Relaxed surfaces of RbAlF4 (P-62m)

Miller indices refer to the conventional cell with roughly a = 9.0 Å, c = 3.6 Å. A slab's termination, or an adsorbate's site, needn't be the most stable one. Unless it was free, the lattice is the bulk crystal's, which may come from another functional.

A (10-11) slab (12 Al, 48 F and 12 Rb atoms), relaxed in r2SCAN+rVV10 with the first 27 atoms held:
72
Lattice="8.9851 0 0 4.4925 8.5991 0 0 0 28.957" pbc="T T F"
Al 10.011 3.945 12.162
F 5.753 3.502 12.37
F 8.252 3.486 12.377
Rb 11.554 7.143 12.68
F 1.467 2.337 12.918
Al 6.933 2.337 12.918
Rb 7.062 6.13 13.156
F 5.753 1.172 13.466
F 8.252 1.187 13.459
Al 1.026 0.729 13.674
F 2.731 0.386 13.835
F 9.965 4.651 13.852
F 4.994 7.821 14.383
Rb 3.846 3.116 14.574
F 7.026 3.116 14.574
F 9.486 7.01 14.765
F 0.98 1.58 15.296
F 11.716 5.845 15.312
Al 10.011 5.502 15.473
F 8.252 5.044 15.689
F 5.753 5.059 15.682
Rb 7.062 0.101 15.992
Al 6.933 3.894 16.23
F 10.452 3.894 16.23
Rb 7.062 7.688 16.468
F 5.753 2.73 16.778
F 8.252 2.745 16.77
F 2.149 2.41 7.975
Rb 8.213 8.547 8.132
F 11.053 8.356 8.15
F 9.188 3.977 8.441
F 5.397 6.877 8.784
F 8.095 1.772 8.862
Al 9.733 2.413 8.945
F 5.532 1.892 9.232
Rb 11.466 5.727 9.258
F 1.287 0.749 9.515
Al 6.752 0.676 9.626
Rb 6.744 4.483 9.837
F 12.631 8.181 10.188
Al 5.422 7.705 10.334
F 7.161 7.462 10.531
F 10.118 8.22 10.479
F 10.054 2.989 10.57
F 7.07 1.608 11.228
F 4.938 6.267 11.223
Rb 3.78 1.43 11.435
F 9.48 5.402 11.385
F 0.963 0.058 11.963
F 2.726 4.284 11.978
Al 10.003 2.299 16.974
F 2.71 2.001 17.235
F 9.958 6.122 17.207
F 0.534 0.805 17.743
F 7.05 4.76 17.855
F 9.391 8.49 17.882
Rb 3.911 4.83 18.049
F 11.714 7.435 18.476
F 9.808 3.25 18.565
Al 10.022 7.121 18.795
F 8.265 6.531 19.049
Rb 7.305 1.391 19.631
Al 7.083 5.244 19.555
F 10.513 5.521 19.673
F 5.961 6.482 19.827
Rb 2.895 0.705 19.866
F 6.1 3.91 19.985
Al 10.122 3.847 20.171
F 2.802 3.52 20.336
F 9.929 8 20.304
F 8.446 4.549 20.487
F 9.621 2.457 21.034

A (10-10) slab (6 Al, 24 F and 6 Rb atoms), relaxed in r2SCAN+rVV10:
36
Lattice="3.66 0 0 0 8.9851 0 0 0 30.5666" pbc="T T F"
F 1.83 4.159 7.972
Rb 0 6.232 8.324
F 1.83 1.729 9.268
Al 1.83 3.419 9.559
F 0 3.532 9.677
F 1.83 7.665 10.039
F 1.83 5.203 10.181
Rb 0 0.7 11.335
F 1.83 3.042 11.387
F 0 6.472 11.384
Al 1.83 6.545 11.409
F 1.83 7.772 12.635
F 1.83 5.259 12.697
F 0 3.533 13.083
Al 1.83 3.474 13.156
F 1.83 1.768 13.536
F 1.83 3.982 14.832
Rb 0 6.403 14.759
F 1.83 8.474 15.735
Rb 0 1.911 15.808
F 1.83 6.261 17.031
Al 1.83 7.966 17.411
F 0 8.026 17.484
F 1.83 0.766 17.87
F 1.83 3.279 17.932
F 0 1.979 19.183
Al 1.83 2.053 19.158
Rb 0 5.193 19.232
F 1.83 7.534 19.18
F 1.83 0.71 20.386
F 1.83 3.172 20.528
F 0 8.025 20.89
Al 1.83 7.912 21.007
F 1.83 6.222 21.298
Rb 0 1.74 22.243
F 1.83 8.651 22.595

A (11-21) slab (12 Al, 48 F and 12 Rb atoms), relaxed in r2SCAN+rVV10 with the first 29 atoms held:
72
Lattice="9.7019 0 0 -2.7799 9.2951 0 0 0 26.9133" pbc="T T F"
F 5.049 6.78 11.432
Rb 7.704 4.768 11.455
Rb 2.361 8.748 11.455
F 5.981 2.267 11.567
F 0.459 6.38 11.567
Al 4.402 2.936 11.899
Al 1.551 5.059 11.899
F 7.362 7.73 12.047
F 5.297 9.268 12.047
F 2.773 3.723 12.177
Rb 0.98 1.316 12.261
Al 5.783 7.765 12.792
F 3.916 1.65 12.976
F 0.459 4.224 12.976
F 5.049 3.94 13.288
F 2.328 5.966 13.288
F 6.191 6.187 13.625
F 4.153 7.704 13.625
Rb 6.522 1.307 14.292
Rb -0.617 6.623 14.292
F 6.43 8.634 14.27
F 7.362 4.121 14.405
F 1.839 8.234 14.405
Al 5.783 4.79 14.736
Al 2.932 6.913 14.736
F 1.82 0.289 14.884
F -0.245 1.827 14.884
F 4.153 5.577 15.015
Rb 2.361 3.17 15.099
F 3.433 2.066 7.518
F 0.995 3.881 7.518
Rb 5.976 3.198 8.323
Rb 1.352 6.642 8.323
F 3.731 5.01 8.584
Al 3.151 1.21 8.932
Al 0.256 3.365 8.932
F 4.734 0.468 8.952
F -0.908 4.67 8.952
F 8.725 2.174 9.121
F -0.418 8.982 9.121
F 1.47 1.975 9.19
F 6.059 5.911 9.297
F 3.928 7.498 9.297
Rb 6.456 8.67 9.339
Al 4.407 5.917 9.893
F 3.572 2.026 10.487
F 0.917 4.002 10.487
F 4.799 4.306 10.785
F 2.751 5.832 10.785
Al 0.216 0.29 15.59
F 5.236 3.503 15.818
F 1.856 6.02 15.818
F 6.518 5.7 16.141
F 3.593 7.877 16.141
F 8.263 0.236 16.347
F -2.141 7.984 16.347
F 0.772 1.036 17.181
F 6.119 0.868 17.403
F -0.921 6.111 17.403
Rb 7.871 3.213 17.482
Rb 0.823 8.462 17.482
Al 7.156 6.69 17.598
F 5.472 7.348 17.617
Al 4.359 8.773 17.598
Rb 3.896 5.231 18.141
F 6.643 5.443 18.689
F 3.311 7.924 18.689
F 8.344 0.239 18.801
F -2.162 8.062 18.801
Al 0.449 0.603 18.9
F 2.069 0.628 19.413
F 0.009 2.162 19.413

A (20-21) slab (12 Al, 48 F and 12 Rb atoms), relaxed in r2SCAN+rVV10 with the first 28 atoms held:
72
Lattice="8.9851 0 0 4.4925 10.6832 0 0 0 28.6152" pbc="T T F"
F 5.753 9.715 12.093
F 8.252 9.702 12.104
F 9.486 3.762 12.668
F 9.965 6.288 12.804
Al 6.933 8.777 12.975
F 10.452 8.777 12.975
F 5.472 0.584 13.145
F 4.994 3.109 13.282
F 8.252 7.852 13.845
Rb 7.062 5.097 13.924
F 5.753 7.84 13.857
F 7.223 2.172 14.164
Al 10.011 7.483 14.192
F 7.026 10.031 14.308
Rb 12.832 10.031 14.308
Al 5.518 1.896 14.423
F 11.716 7.207 14.451
Rb 2.569 4.282 14.691
F 1.261 1.539 14.758
F 3.759 1.527 14.77
F 9.486 6.27 15.334
F 9.965 8.795 15.47
Al 2.441 0.602 15.64
F 5.959 0.602 15.64
F 5.472 3.091 15.811
F 4.994 5.617 15.947
F 5.753 10.347 16.522
F 8.252 10.36 16.511
F 9.494 8.595 7.923
F 11.771 7.721 8.804
Rb 7.387 9.883 9.074
F 8.444 6.815 9.178
Al 10.134 7.623 9.164
F 6.088 7.518 9.425
F 9.995 3.664 10.238
F 10.5 6.239 10.27
Al 7.095 6.408 10.263
F 5.974 5.148 10.414
F 9.861 8.735 10.501
F 4.93 0.615 10.629
F 8.279 5.362 11.147
Rb 7.239 2.539 11.204
Rb 3.892 7.345 11.444
Al 10.073 4.902 11.472
F 11.705 10.353 11.487
F 7.06 7.451 11.695
Al 10.015 10.092 11.761
F 2.774 4.72 11.892
Rb 2.63 1.887 12.037
Rb 7.086 7.524 16.523
Rb 8.281 1.939 16.778
F 7.228 4.605 16.804
Al 10.018 9.951 16.872
F 2.579 1.821 17.022
F 10.159 3.957 17.093
Al 5.494 4.438 17.14
F 11.72 9.664 17.096
F 3.702 4.083 17.4
Rb 11.597 6.765 17.432
F 9.406 8.727 17.964
F 5.533 0.611 18.141
F 5.855 3.048 18.302
Al 2.293 3.262 18.251
F 5.585 5.627 18.435
F 1.076 2.221 19.014
Rb 6.838 10.472 19.207
F 3.638 2.45 19.287
F 2.086 4.595 19.355
Al 5.26 1.744 19.48
Rb 8.214 4.341 19.525
F 4.595 0.52 20.473
F 6.561 2.215 20.455
